Relaxed surfaces of Y7CaAg2Si6As3Ge (Cm)

Miller indices refer to the conventional cell with roughly a = 15.8 Å, b = 8.2 Å, c = 8.9 Å, beta = 130.4°. A slab's termination, or an adsorbate's site, needn't be the most stable one. Unless it was free, the lattice is the bulk crystal's, which may come from another functional.

A (20-3) slab (8 Ag, 12 As, 4 Ca, 4 Ge, 24 Si and 28 Y atoms), relaxed in r2SCAN with the first 40 atoms held:
80
Lattice="8.2468 0 0 -4.1234 19.1989 0 0 0 24.5564" pbc="T T F"
Ag 4.123 4.543 10.451
Si -2.01 14.242 10.488
Si 2.01 14.242 10.488
Si 0 4.622 10.568
Y 2.069 6.936 10.823
Y 6.178 6.936 10.823
As 0 8.924 10.825
Y 0 16.505 10.794
Y 4.123 16.524 10.789
Ca 4.123 1.324 10.937
Ge 4.123 8.942 10.882
Y -2.055 10.927 10.919
Y 2.055 10.927 10.919
As -2.089 18.503 10.87
As 2.089 18.503 10.87
Y 0 1.354 10.964
Si 0 13.27 11.203
Si 2.005 3.632 11.261
Si 6.241 3.632 11.261
Ag 4.123 13.324 11.304
Si 2.01 2.449 13.29
Si 6.237 2.449 13.29
Ag 0 11.948 13.253
Si 4.123 12.028 13.369
Y 0 4.712 13.595
Y 4.123 4.73 13.591
Y -2.054 14.342 13.624
Y 2.054 14.342 13.624
As 4.123 16.33 13.627
As 2.089 6.709 13.671
As 6.158 6.709 13.671
Ca 0 8.729 13.738
Ge 0 16.348 13.683
Y -2.068 18.332 13.721
Y 2.068 18.332 13.721
Y 4.123 8.76 13.765
Si 0 1.476 14.004
Ag 4.123 1.531 14.105
Si -2.118 11.037 14.063
Si 2.118 11.037 14.063
Si 2.126 6.829 7.678
Si 6.121 6.829 7.678
Ag 4.123 16.357 7.807
Si 0 16.507 7.767
Ge 0 1.505 7.941
As 4.123 1.604 7.904
Y 4.123 9.047 8.044
Y 0 9.053 7.992
As -2.019 11.054 7.975
As 2.019 11.054 7.975
Ca 4.123 13.05 8.122
Y -1.975 18.766 8.1
Y 1.975 18.766 8.1
Y 2.049 3.524 8.287
Y 6.198 3.524 8.287
Y 0 13.064 8.286
Si 4.123 5.909 8.361
Si -1.941 15.404 8.387
Si 1.941 15.404 8.387
Ag 0 5.909 8.481
Ag 0 0.131 16.071
Si 4.123 0.178 16.188
Si 2.165 9.888 16.179
Si 6.082 9.888 16.179
Y 2.03 2.536 16.251
Y 6.216 2.536 16.251
Y 0 12.202 16.294
Y 4.123 12.177 16.269
Y 2.141 6.517 16.442
Y 6.106 6.517 16.442
As 4.123 4.474 16.528
Y 0 16.221 16.518
Ge 0 4.577 16.63
As -2.024 14.121 16.571
As 2.024 14.121 16.571
Ca 4.123 16.187 16.643
Ag 0 8.908 16.737
Si 4.123 8.812 16.809
Si -1.981 18.485 16.897
Si 1.981 18.485 16.897

A (42-1) slab (8 Ag, 12 As, 4 Ca, 4 Ge, 24 Si and 28 Y atoms), relaxed in r2SCAN with the first 40 atoms held:
80
Lattice="8.2246 0 0 -4.0948 19.2397 0 0 0 24.574" pbc="T T F"
Ag 4.165 7.317 10.453
Si -2.043 16.836 10.486
Si 2.158 16.84 10.5
Si 0.06 7.276 10.562
Y 2.111 4.905 10.825
Ca 6.213 4.92 10.83
Y 0.07 14.532 10.833
Y 4.163 14.573 10.806
Y 6.205 0.922 10.941
As 0.076 2.881 10.896
As 4.133 2.89 10.889
As 2.114 12.539 10.927
Ge -2 12.55 10.879
Y 2.113 0.897 10.957
Y 0.052 10.512 10.97
Y 4.165 10.55 10.951
Si 4.171 17.811 11.207
Si 6.27 8.247 11.278
Si 2.067 8.268 11.252
Ag 0.056 17.769 11.318
Si -1.952 9.427 13.303
Si 2.071 9.423 13.289
Ag -4.04 19.144 13.256
Si 0.08 19.104 13.365
Y 4.185 7.12 13.636
Y 0.054 7.16 13.609
Ca -1.992 16.747 13.633
Y 2.131 16.733 13.628
Ge 2.115 5.138 13.682
As 6.228 5.127 13.73
Y -2 12.75 13.744
As 0.096 14.708 13.699
As 4.153 14.717 13.692
Y 0.055 3.138 13.754
Y 4.167 3.1 13.773
Y 2.132 12.724 13.76
Si 0.061 10.398 14.01
Si 2.16 0.834 14.081
Si 6.182 0.855 14.054
Ag 4.171 10.356 14.121
Si 6.15 4.998 7.649
Si 2.156 4.955 7.731
Si 4.19 14.672 7.691
Ag 0.052 14.751 7.833
As 0.006 10.272 7.926
As 2.101 0.726 7.995
Ge 6.201 0.725 8.017
Y 0.049 2.754 8.039
As 4.183 10.206 8.029
Ca 2.151 12.321 8.022
Y 4.155 2.792 8.056
Y -2.075 12.286 8.102
Y 2.068 8.326 8.318
Y 6.241 8.291 8.322
Y 0.062 18.018 8.269
Y 4.173 17.971 8.286
Si 4.16 5.923 8.351
Si -2.1 15.7 8.401
Si 2.229 15.679 8.415
Ag 0.034 5.905 8.512
Ag 0.083 11.768 16.058
Si 2.208 2.002 16.159
Si 6.131 1.973 16.179
Y -1.95 9.305 16.244
Si 4.182 11.79 16.172
Y -4.009 18.901 16.326
Y 0.056 18.943 16.296
Ca 2.102 9.351 16.408
Y 6.174 5.305 16.495
Y 2.168 5.356 16.467
Y 4.201 14.909 16.531
Ge 2.148 16.971 16.525
As 4.227 7.346 16.558
Y 0.066 14.927 16.554
As 0.019 7.274 16.653
As -1.974 16.964 16.703
Ag 0.058 2.966 16.754
Si -2.038 12.732 16.834
Si 4.172 3.03 16.855
Si 2.196 12.753 16.864

A (10-1) slab (6 Ag, 9 As, 3 Ca, 3 Ge, 18 Si and 21 Y atoms), relaxed in r2SCAN with the first 24 atoms held:
60
Lattice="8.2468 0 0 0 12.1215 0 0 0 28.3725" pbc="T T F"
Y 0 11.801 11.849
Ca 4.123 11.778 11.815
Ag 4.123 2.9 12.087
Si 0 2.951 12.219
Si 2.005 1.827 12.664
Si 6.241 1.827 12.664
Y 2.069 5.143 13.002
Y 6.178 5.143 13.002
As 0 7.076 13.463
Ge 4.123 7.081 13.523
Y 2.055 9.003 14.018
Y 6.191 9.003 14.018
Si 2.01 0.207 14.365
Si 6.237 0.207 14.365
Si 0 11.217 14.835
Ag 4.123 11.247 14.946
Y 0 2.338 15.185
Y 4.123 2.357 15.185
As 2.089 4.264 15.72
As 6.158 4.264 15.72
Ca 0 6.214 16.252
Y 4.123 6.237 16.286
Ag 0 9.458 16.524
Si 4.123 9.509 16.655
Ag 0 8.216 7.766
Si 4.123 8.667 7.783
Si 2.244 7.521 8.326
Si 6.003 7.521 8.326
Y 2.146 10.665 8.675
Y 6.101 10.665 8.675
Ge 0 0.473 8.946
As 4.123 0.577 8.93
Y 2.05 2.338 9.713
Y 6.197 2.338 9.713
Si 2.114 5.688 9.758
Si 6.133 5.688 9.758
Ag 0 4.668 10.447
Si 4.123 4.682 10.389
Y 0 7.891 10.747
Y 4.123 7.853 10.767
As 2.025 9.822 11.322
As 6.222 9.822 11.322
Si 2.124 8.348 17.115
Si 6.123 8.348 17.115
Y 2.058 11.643 17.428
Y 6.189 11.643 17.428
As 4.123 1.513 17.986
Ge 0 1.592 18.074
Y 2.142 3.513 18.367
Y 6.105 3.513 18.367
Si 2.144 6.728 18.917
Si 6.103 6.728 18.917
Ag 0 5.597 19.305
Si 4.123 5.551 19.285
Y 4.123 8.841 19.455
Y 0 8.851 19.454
As 2.043 10.67 20.353
As 6.204 10.67 20.353
Y 0 0.317 20.492
Ca 4.123 0.406 20.578

A (31-1) slab (6 Ag, 9 As, 3 Ca, 3 Ge, 18 Si and 21 Y atoms), relaxed in r2SCAN with the first 24 atoms held:
60
Lattice="8.2246 0 0 0.0199 12.1548 0 0 0 28.2803" pbc="T T F"
Si 2.067 10.388 11.727
Si 6.27 10.374 11.757
Y 2.111 7.018 12.087
Ca 6.213 7.034 12.089
As 0.076 5.065 12.623
As 4.133 5.072 12.615
Y 2.113 3.148 13.14
Y 6.205 3.169 13.118
Si 2.071 11.983 13.442
Si 6.272 11.99 13.455
Si 0.041 0.943 13.919
Ag 4.151 0.927 14.037
Y 4.185 9.821 14.312
Y 0.054 9.854 14.276
Ge 2.115 7.903 14.813
As 6.228 7.903 14.863
Y 0.055 5.973 15.344
Y 4.167 5.941 15.372
Ag 0.055 2.713 15.605
Si 4.175 2.698 15.721
Si 2.16 3.808 16.194
Si 6.182 3.822 16.163
Ca 2.103 0.467 16.525
Y 6.226 0.452 16.523
Ca 2.066 1.128 7.784
Y 6.214 1.02 7.862
As 0.036 11.378 7.994
As 4.173 11.41 8.059
Si 6.144 6.351 8.938
Y 2.111 9.599 8.911
Y 6.212 9.578 8.925
Si 2.165 6.329 9.012
Si 4.156 7.43 9.455
Ag 0.039 7.408 9.625
Y 0.046 4.318 9.888
Y 4.16 4.357 9.908
As 2.097 2.344 10.322
Ge 6.208 2.324 10.272
Y 4.139 0.349 10.923
Y 0.043 0.314 10.956
Ag 4.162 9.222 11.235
Si 0.063 9.242 11.284
As 0.039 10.665 16.992
As 4.208 10.663 17.037
Y 2.113 8.747 17.591
Y 6.238 8.717 17.625
Si 2.174 5.434 17.886
Si 6.185 5.39 17.924
Si 4.185 6.396 18.523
Ag 0.064 6.535 18.544
Y 0.094 3.261 18.625
Y 4.144 3.261 18.597
Ge 6.245 1.418 19.262
As 2.126 1.463 19.448
Y 0.098 11.641 19.712
Y 4.166 11.568 19.754
Ag 4.196 8.395 20.015
Si 0.063 8.61 19.971
Si 2.06 9.644 20.433
Si 6.327 9.652 20.499
